Relaxed surfaces of GaCo3Fe2 (P-3m1)

Miller indices refer to the conventional cell with roughly a = 4.0 Å, c = 5.0 Å. A slab's termination, or an adsorbate's site, needn't be the most stable one. Unless it was free, the lattice is the bulk crystal's, which may come from another functional.

A (01-12) slab (18 Co, 12 Fe and 6 Ga atoms, net moment 62 μB), relaxed in r2SCAN:
36
Lattice="4.0026 0 0 0 8.5148 0 0 0 24.2878" pbc="T T F"
Ga 0 8.501 6.991
Co 2.001 1.405 7.132
Co 2.001 4.266 7.134
Fe 0 5.679 7.139
Fe 0 2.795 7.197
Co 2.001 7.059 7.195
Ga 2.001 2.817 9.139
Co 0 4.266 9.082
Fe 2.001 5.646 9.128
Co 0 7.088 9.111
Fe 2.001 8.509 9.111
Co 0 1.359 9.161
Co 2.001 1.386 11.142
Fe 0 2.819 11.121
Ga 0 5.648 11.136
Co 2.001 7.087 11.099
Co 2.001 4.198 11.178
Fe 0 8.462 11.16
Co 0 1.399 13.109
Co 0 4.211 13.146
Fe 2.001 5.649 13.128
Fe 2.001 2.778 13.167
Co 0 7.025 13.189
Ga 2.001 8.464 13.152
Ga 0 2.78 15.149
Co 2.001 4.238 15.127
Co 2.001 1.331 15.205
Fe 0 5.602 15.176
Co 2.001 7.023 15.177
Fe 0 8.465 15.16
Fe 2.001 2.802 17.091
Co 0 7.052 17.093
Fe 2.001 8.433 17.149
Co 0 1.331 17.154
Co 0 4.192 17.156
Ga 2.001 5.611 17.297

A (0001) slab (9 Co, 6 Fe and 3 Ga atoms, net moment 30.7 μB), relaxed in r2SCAN with the first 6 atoms held:
18
Lattice="4.0026 0 0 -2.0013 3.4664 0 0 0 28.0946" pbc="T T F"
Ga 0 0 12.014
Co 0 2.311 12.89
Fe 2.001 1.155 13.634
Co 0 0 14.485
Fe 0 2.311 15.337
Co 2.001 1.155 16.081
Ga 0 0 7.165
Co 0 2.311 8.032
Fe 2.001 1.155 8.599
Co 0 0 9.575
Fe 0 2.311 10.396
Co 2.001 1.155 11.141
Ga 0 0 16.957
Co 0 2.311 17.834
Fe 2.001 1.155 18.591
Co 0 0 19.518
Fe 0 2.311 20.203
Co 2.001 1.155 20.929

A (11-20) slab (18 Co, 12 Fe and 6 Ga atoms, net moment 62.6 μB), relaxed in r2SCAN:
36
Lattice="4.9436 0 0 0 6.9328 0 0 0 24.1466" pbc="T T F"
Ga 0 0 6.95
Co 2.472 0 7.13
Fe 1.621 2.326 7.114
Co 4.044 2.316 7.079
Co 0.9 4.616 7.079
Fe 3.323 4.607 7.114
Co 0.877 1.146 9.061
Fe 3.337 1.154 9.065
Ga 0 3.466 9.073
Co 2.472 3.466 9.065
Fe 1.607 5.778 9.065
Co 4.066 5.787 9.061
Ga 0 0 11.074
Co 2.472 0 11.074
Fe 1.62 2.306 11.074
Co 4.068 2.313 11.072
Co 0.875 4.62 11.072
Fe 3.323 4.627 11.074
Co 0.875 1.154 13.075
Fe 3.323 1.16 13.073
Ga 0 3.466 13.073
Co 2.472 3.466 13.073
Fe 1.62 5.772 13.073
Co 4.068 5.779 13.075
Ga 0 0 15.074
Co 2.472 0 15.082
Fe 1.607 2.312 15.081
Co 4.066 2.32 15.086
Co 0.877 4.613 15.086
Fe 3.337 4.621 15.081
Fe 3.323 1.14 17.033
Co 2.472 3.466 17.016
Fe 1.621 5.792 17.033
Co 0.9 1.15 17.068
Co 4.044 5.783 17.068
Ga 0 3.466 17.197

A (01-11) slab (24 Co, 16 Fe and 8 Ga atoms, net moment 83.3 μB), relaxed in r2SCAN:
48
Lattice="4.0026 0 0 0 12.0756 0 0 0 25.4928" pbc="T T F"
Co 0 2.15 7.204
Fe 2.001 3.483 7.663
Fe 0 9.314 7.688
Co 2.001 10.646 8.112
Co 0 4.73 8.16
Ga 2.001 6.142 8.37
Ga 0 12.049 8.407
Co 2.001 1.384 8.816
Co 0 7.366 8.987
Fe 2.001 8.636 9.387
Fe 0 2.67 9.457
Co 2.001 4.048 9.941
Co 0 10.035 9.903
Fe 0 5.368 10.429
Fe 2.001 11.404 10.351
Co 0 0.597 10.845
Co 2.001 6.641 10.894
Ga 2.001 1.983 11.276
Ga 0 8.021 11.345
Co 0 3.364 11.8
Co 2.001 9.402 11.75
Fe 2.001 4.651 12.326
Fe 0 10.673 12.283
Co 2.001 12.04 12.709
Co 0 6.006 12.783
Fe 0 1.319 13.167
Fe 2.001 7.373 13.21
Co 2.001 2.606 13.693
Co 0 8.644 13.742
Ga 2.001 10.025 14.147
Ga 0 3.988 14.217
Co 2.001 5.374 14.648
Co 0 11.405 14.599
Fe 2.001 0.602 15.064
Fe 0 6.642 15.142
Co 0 1.923 15.552
Co 2.001 8.011 15.59
Fe 2.001 3.3 16.036
Fe 0 9.409 16.106
Co 2.001 10.68 16.505
Co 0 4.586 16.677
Ga 2.001 5.997 17.086
Ga 0 11.904 17.123
Co 2.001 1.241 17.333
Co 0 7.4 17.381
Fe 0 2.487 17.83
Fe 2.001 8.732 17.805
Co 2.001 3.821 18.289
